Relaxed surfaces of Mo6C5 (P63/mmc)

Miller indices refer to the conventional cell with roughly a = 2.9 Å, c = 32.9 Å. A slab's termination, or an adsorbate's site, needn't be the most stable one. Unless it was free, the lattice is the bulk crystal's, which may come from another functional.

A (0001) slab with H2O added as an adsorbate (C70H2Mo84O), relaxed in r2SCAN with the first 77 atoms held:
157
Lattice="-1.4499 7.5342 0 -7.2497 2.5114 0 0 0 45.1446" pbc="T T F"
Mo -1.45 0.837 6.07
Mo -5.8 3.349 6.07
Mo -2.9 3.349 6.07
Mo -7.25 5.86 6.07
Mo -4.35 5.86 6.07
Mo -1.45 5.86 6.07
Mo -5.8 8.371 6.07
C -2.9 1.674 7.398
C -7.25 4.186 7.398
C -4.35 4.186 7.398
C -1.45 4.186 7.398
C -5.8 6.697 7.398
C -2.9 6.697 7.398
C -7.25 9.208 7.398
Mo -1.45 0.837 8.847
Mo -5.8 3.349 8.847
Mo -2.9 3.349 8.847
Mo -7.25 5.86 8.847
Mo -4.35 5.86 8.847
Mo -1.45 5.86 8.847
Mo -5.8 8.371 8.847
C -2.9 1.674 10.246
C -7.25 4.186 10.246
C -4.35 4.186 10.246
C -1.45 4.186 10.246
C -5.8 6.697 10.246
C -2.9 6.697 10.246
C -7.25 9.208 10.246
Mo -1.45 0.837 11.671
Mo -5.8 3.349 11.671
Mo -2.9 3.349 11.671
Mo -7.25 5.86 11.671
Mo -4.35 5.86 11.671
Mo -1.45 5.86 11.671
Mo -5.8 8.371 11.671
C -2.9 1.674 13.078
C -7.25 4.186 13.078
C -4.35 4.186 13.078
C -1.45 4.186 13.078
C -5.8 6.697 13.078
C -2.9 6.697 13.078
C -7.25 9.208 13.078
Mo -1.45 0.837 14.489
Mo -5.8 3.349 14.489
Mo -2.9 3.349 14.489
Mo -7.25 5.86 14.489
Mo -4.35 5.86 14.489
Mo -1.45 5.86 14.489
Mo -5.8 8.371 14.489
C -2.9 1.674 15.908
C -7.25 4.186 15.908
C -4.35 4.186 15.908
C -1.45 4.186 15.908
C -5.8 6.697 15.908
C -2.9 6.697 15.908
C -7.25 9.208 15.908
Mo -1.45 0.837 17.31
Mo -5.8 3.349 17.31
Mo -2.9 3.349 17.31
Mo -7.25 5.86 17.31
Mo -4.35 5.86 17.31
Mo -1.45 5.86 17.31
Mo -5.8 8.371 17.31
C -2.9 1.674 18.745
C -7.25 4.186 18.745
C -4.35 4.186 18.745
C -1.45 4.186 18.745
C -5.8 6.697 18.745
C -2.9 6.697 18.745
C -7.25 9.208 18.745
Mo -1.45 0.837 20.112
Mo -5.8 3.349 20.112
Mo -2.9 3.349 20.112
Mo -7.25 5.86 20.112
Mo -4.35 5.86 20.112
Mo -1.45 5.86 20.112
Mo -5.8 8.371 20.112
Mo -2.898 1.674 22.538
Mo -7.248 4.185 22.538
Mo -4.348 4.185 22.538
Mo -1.448 4.185 22.538
Mo -5.798 6.697 22.538
Mo -2.898 6.697 22.538
Mo -7.248 9.208 22.538
C -1.448 0.837 23.906
C -5.798 3.348 23.906
C -2.898 3.348 23.906
C -7.248 5.86 23.906
C -4.348 5.86 23.906
C -1.448 5.86 23.906
C -5.798 8.371 23.906
Mo -2.898 1.674 25.34
Mo -7.248 4.185 25.34
Mo -4.348 4.185 25.34
Mo -1.448 4.185 25.34
Mo -5.798 6.697 25.34
Mo -2.898 6.697 25.34
Mo -7.248 9.208 25.34
C -1.448 0.837 26.744
C -5.798 3.348 26.744
C -2.898 3.348 26.744
C -7.248 5.86 26.744
C -4.348 5.86 26.744
C -1.448 5.86 26.744
C -5.798 8.371 26.744
Mo -2.898 1.674 28.162
Mo -7.248 4.185 28.162
Mo -4.348 4.185 28.162
Mo -1.448 4.185 28.162
Mo -5.798 6.697 28.162
Mo -2.898 6.697 28.162
Mo -7.248 9.208 28.162
C -1.448 0.837 29.575
C -5.798 3.348 29.575
C -2.898 3.348 29.575
C -7.248 5.859 29.575
C -4.348 5.86 29.575
C -1.448 5.86 29.575
C -5.798 8.371 29.575
Mo -2.898 1.674 30.981
Mo -7.248 4.185 30.981
Mo -4.348 4.185 30.981
Mo -1.448 4.185 30.981
Mo -5.798 6.697 30.981
Mo -2.898 6.697 30.981
Mo -7.248 9.208 30.981
C -1.449 0.837 32.408
C -5.798 3.348 32.407
C -2.898 3.348 32.407
C -7.248 5.859 32.407
C -4.348 5.86 32.408
C -1.448 5.86 32.406
C -5.797 8.371 32.407
Mo -2.898 1.674 33.806
Mo -7.249 4.185 33.806
Mo -4.347 4.184 33.806
Mo -1.45 4.184 33.804
Mo -5.797 6.698 33.806
Mo -2.899 6.7 33.805
Mo -7.244 9.208 33.804
C -5.794 3.346 35.249
C -7.251 5.857 35.248
C -1.445 5.862 35.244
C -1.463 0.846 35.261
C -2.899 3.334 35.26
C -4.348 5.861 35.251
C -5.784 8.377 35.259
Mo -2.9 1.674 36.632
Mo -7.236 4.175 36.577
Mo -4.344 4.201 36.58
Mo -1.446 4.196 36.576
Mo -5.811 6.692 36.577
Mo -2.887 6.69 36.579
Mo -7.258 9.202 36.579
O -2.936 1.709 38.97
H -2.109 2.165 39.194
H -4.249 8.315 39.214

A (0001) slab with NH3 added as an adsorbate (C70H3Mo84N), relaxed in r2SCAN with the first 77 atoms held:
158
Lattice="-1.4499 7.5342 0 -7.2497 2.5114 0 0 0 45.1446" pbc="T T F"
Mo -1.45 0.837 6.07
Mo -5.8 3.349 6.07
Mo -2.9 3.349 6.07
Mo -7.25 5.86 6.07
Mo -4.35 5.86 6.07
Mo -1.45 5.86 6.07
Mo -5.8 8.371 6.07
C -2.9 1.674 7.398
C -7.25 4.186 7.398
C -4.35 4.186 7.398
C -1.45 4.186 7.398
C -5.8 6.697 7.398
C -2.9 6.697 7.398
C -7.25 9.208 7.398
Mo -1.45 0.837 8.847
Mo -5.8 3.349 8.847
Mo -2.9 3.349 8.847
Mo -7.25 5.86 8.847
Mo -4.35 5.86 8.847
Mo -1.45 5.86 8.847
Mo -5.8 8.371 8.847
C -2.9 1.674 10.246
C -7.25 4.186 10.246
C -4.35 4.186 10.246
C -1.45 4.186 10.246
C -5.8 6.697 10.246
C -2.9 6.697 10.246
C -7.25 9.208 10.246
Mo -1.45 0.837 11.671
Mo -5.8 3.349 11.671
Mo -2.9 3.349 11.671
Mo -7.25 5.86 11.671
Mo -4.35 5.86 11.671
Mo -1.45 5.86 11.671
Mo -5.8 8.371 11.671
C -2.9 1.674 13.078
C -7.25 4.186 13.078
C -4.35 4.186 13.078
C -1.45 4.186 13.078
C -5.8 6.697 13.078
C -2.9 6.697 13.078
C -7.25 9.208 13.078
Mo -1.45 0.837 14.489
Mo -5.8 3.349 14.489
Mo -2.9 3.349 14.489
Mo -7.25 5.86 14.489
Mo -4.35 5.86 14.489
Mo -1.45 5.86 14.489
Mo -5.8 8.371 14.489
C -2.9 1.674 15.908
C -7.25 4.186 15.908
C -4.35 4.186 15.908
C -1.45 4.186 15.908
C -5.8 6.697 15.908
C -2.9 6.697 15.908
C -7.25 9.208 15.908
Mo -1.45 0.837 17.31
Mo -5.8 3.349 17.31
Mo -2.9 3.349 17.31
Mo -7.25 5.86 17.31
Mo -4.35 5.86 17.31
Mo -1.45 5.86 17.31
Mo -5.8 8.371 17.31
C -2.9 1.674 18.745
C -7.25 4.186 18.745
C -4.35 4.186 18.745
C -1.45 4.186 18.745
C -5.8 6.697 18.745
C -2.9 6.697 18.745
C -7.25 9.208 18.745
Mo -1.45 0.837 20.112
Mo -5.8 3.349 20.112
Mo -2.9 3.349 20.112
Mo -7.25 5.86 20.112
Mo -4.35 5.86 20.112
Mo -1.45 5.86 20.112
Mo -5.8 8.371 20.112
Mo -2.9 1.674 22.538
Mo -7.25 4.186 22.538
Mo -4.35 4.186 22.538
Mo -1.45 4.186 22.538
Mo -5.8 6.697 22.538
Mo -2.9 6.697 22.538
Mo -7.25 9.208 22.538
C -1.45 0.837 23.905
C -5.8 3.349 23.905
C -2.9 3.349 23.905
C -7.25 5.86 23.905
C -4.35 5.86 23.905
C -1.45 5.86 23.905
C -5.8 8.371 23.905
Mo -2.9 1.674 25.34
Mo -7.25 4.186 25.339
Mo -4.35 4.186 25.34
Mo -1.45 4.186 25.34
Mo -5.8 6.697 25.34
Mo -2.9 6.697 25.34
Mo -7.25 9.208 25.34
C -1.45 0.837 26.743
C -5.8 3.349 26.743
C -2.9 3.349 26.743
C -7.25 5.86 26.743
C -4.35 5.86 26.743
C -1.45 5.86 26.743
C -5.8 8.371 26.743
Mo -2.9 1.674 28.161
Mo -7.25 4.186 28.161
Mo -4.35 4.186 28.161
Mo -1.45 4.186 28.161
Mo -5.8 6.697 28.161
Mo -2.9 6.697 28.161
Mo -7.25 9.208 28.161
C -1.45 0.837 29.574
C -5.8 3.349 29.574
C -2.9 3.349 29.574
C -7.25 5.86 29.574
C -4.35 5.86 29.574
C -1.45 5.86 29.574
C -5.8 8.371 29.574
Mo -2.9 1.674 30.98
Mo -7.25 4.186 30.98
Mo -4.35 4.186 30.98
Mo -1.45 4.186 30.98
Mo -5.8 6.697 30.98
Mo -2.9 6.697 30.98
Mo -7.25 9.209 30.98
C -1.449 0.837 32.406
C -5.8 3.349 32.406
C -2.899 3.348 32.406
C -7.25 5.859 32.406
C -4.35 5.86 32.406
C -1.45 5.86 32.406
C -5.8 8.371 32.404
Mo -2.896 1.674 33.803
Mo -7.25 4.186 33.804
Mo -4.351 4.185 33.804
Mo -1.449 4.184 33.804
Mo -5.802 6.694 33.803
Mo -2.899 6.698 33.804
Mo -7.251 9.212 33.803
C -2.896 3.346 35.247
C -4.354 5.857 35.247
C -1.45 5.865 35.247
C -5.8 8.371 35.241
C -1.433 0.845 35.259
C -5.815 3.359 35.259
C -7.251 5.841 35.259
Mo -2.912 1.667 36.575
Mo -7.25 4.186 36.645
Mo -4.335 4.172 36.574
Mo -1.446 4.205 36.574
Mo -5.8 6.711 36.575
Mo -2.919 6.691 36.574
Mo -7.238 9.202 36.575
N -7.25 4.186 38.961
H -0.822 2.152 39.319
H -7.252 3.235 39.319
H -6.425 4.659 39.319

A (0001) slab with NH3 added as an adsorbate (C70H3Mo84N), relaxed in r2SCAN with the first 77 atoms held:
158
Lattice="-1.4499 7.5342 0 -7.2497 2.5114 0 0 0 45.1446" pbc="T T F"
Mo -1.45 0.837 6.07
Mo -5.8 3.349 6.07
Mo -2.9 3.349 6.07
Mo -7.25 5.86 6.07
Mo -4.35 5.86 6.07
Mo -1.45 5.86 6.07
Mo -5.8 8.371 6.07
C -2.9 1.674 7.398
C -7.25 4.186 7.398
C -4.35 4.186 7.398
C -1.45 4.186 7.398
C -5.8 6.697 7.398
C -2.9 6.697 7.398
C -7.25 9.208 7.398
Mo -1.45 0.837 8.847
Mo -5.8 3.349 8.847
Mo -2.9 3.349 8.847
Mo -7.25 5.86 8.847
Mo -4.35 5.86 8.847
Mo -1.45 5.86 8.847
Mo -5.8 8.371 8.847
C -2.9 1.674 10.246
C -7.25 4.186 10.246
C -4.35 4.186 10.246
C -1.45 4.186 10.246
C -5.8 6.697 10.246
C -2.9 6.697 10.246
C -7.25 9.208 10.246
Mo -1.45 0.837 11.671
Mo -5.8 3.349 11.671
Mo -2.9 3.349 11.671
Mo -7.25 5.86 11.671
Mo -4.35 5.86 11.671
Mo -1.45 5.86 11.671
Mo -5.8 8.371 11.671
C -2.9 1.674 13.078
C -7.25 4.186 13.078
C -4.35 4.186 13.078
C -1.45 4.186 13.078
C -5.8 6.697 13.078
C -2.9 6.697 13.078
C -7.25 9.208 13.078
Mo -1.45 0.837 14.489
Mo -5.8 3.349 14.489
Mo -2.9 3.349 14.489
Mo -7.25 5.86 14.489
Mo -4.35 5.86 14.489
Mo -1.45 5.86 14.489
Mo -5.8 8.371 14.489
C -2.9 1.674 15.908
C -7.25 4.186 15.908
C -4.35 4.186 15.908
C -1.45 4.186 15.908
C -5.8 6.697 15.908
C -2.9 6.697 15.908
C -7.25 9.208 15.908
Mo -1.45 0.837 17.31
Mo -5.8 3.349 17.31
Mo -2.9 3.349 17.31
Mo -7.25 5.86 17.31
Mo -4.35 5.86 17.31
Mo -1.45 5.86 17.31
Mo -5.8 8.371 17.31
C -2.9 1.674 18.745
C -7.25 4.186 18.745
C -4.35 4.186 18.745
C -1.45 4.186 18.745
C -5.8 6.697 18.745
C -2.9 6.697 18.745
C -7.25 9.208 18.745
Mo -1.45 0.837 20.112
Mo -5.8 3.349 20.112
Mo -2.9 3.349 20.112
Mo -7.25 5.86 20.112
Mo -4.35 5.86 20.112
Mo -1.45 5.86 20.112
Mo -5.8 8.371 20.112
Mo -2.9 1.674 22.538
Mo -7.25 4.186 22.538
Mo -4.35 4.186 22.538
Mo -1.45 4.186 22.538
Mo -5.8 6.697 22.538
Mo -2.9 6.697 22.538
Mo -7.25 9.208 22.538
C -1.45 0.837 23.905
C -5.8 3.349 23.905
C -2.9 3.349 23.905
C -7.25 5.86 23.905
C -4.35 5.86 23.905
C -1.45 5.86 23.905
C -5.8 8.371 23.905
Mo -2.9 1.674 25.339
Mo -7.25 4.186 25.339
Mo -4.35 4.186 25.339
Mo -1.45 4.186 25.339
Mo -5.8 6.697 25.339
Mo -2.9 6.697 25.339
Mo -7.25 9.208 25.339
C -1.45 0.837 26.743
C -5.8 3.349 26.743
C -2.9 3.349 26.743
C -7.25 5.86 26.743
C -4.35 5.86 26.743
C -1.45 5.86 26.743
C -5.8 8.371 26.743
Mo -2.9 1.674 28.16
Mo -7.25 4.186 28.16
Mo -4.35 4.186 28.16
Mo -1.45 4.186 28.16
Mo -5.8 6.697 28.16
Mo -2.9 6.697 28.16
Mo -7.25 9.208 28.16
C -1.45 0.837 29.573
C -5.8 3.349 29.573
C -2.9 3.349 29.573
C -7.249 5.86 29.574
C -4.35 5.86 29.574
C -1.45 5.86 29.573
C -5.8 8.371 29.574
Mo -2.901 1.674 30.979
Mo -7.25 4.185 30.979
Mo -4.35 4.186 30.979
Mo -1.45 4.185 30.979
Mo -5.8 6.697 30.98
Mo -2.9 6.697 30.979
Mo -7.25 9.208 30.979
C -1.452 0.838 32.406
C -5.798 3.35 32.406
C -2.9 3.349 32.406
C -7.248 5.858 32.407
C -4.349 5.863 32.407
C -1.45 5.858 32.406
C -5.803 8.371 32.407
Mo -2.903 1.674 33.802
Mo -7.249 4.186 33.802
Mo -4.349 4.188 33.802
Mo -1.448 4.183 33.802
Mo -5.8 6.697 33.808
Mo -2.9 6.697 33.802
Mo -7.25 9.208 33.802
C -2.9 3.349 35.245
C -1.457 0.84 35.251
C -5.794 3.354 35.251
C -7.245 5.847 35.258
C -4.341 5.871 35.258
C -1.449 5.852 35.251
C -5.814 8.374 35.258
Mo -2.913 1.686 36.579
Mo -7.254 4.186 36.578
Mo -4.333 4.191 36.579
Mo -1.453 4.168 36.579
Mo -5.8 6.697 36.593
Mo -2.898 6.693 36.578
Mo -7.247 9.211 36.578
N 0 0 38.671
H -7.259 3.46 39.06
H -2.267 7.052 39.06
H -7.873 9.579 39.06
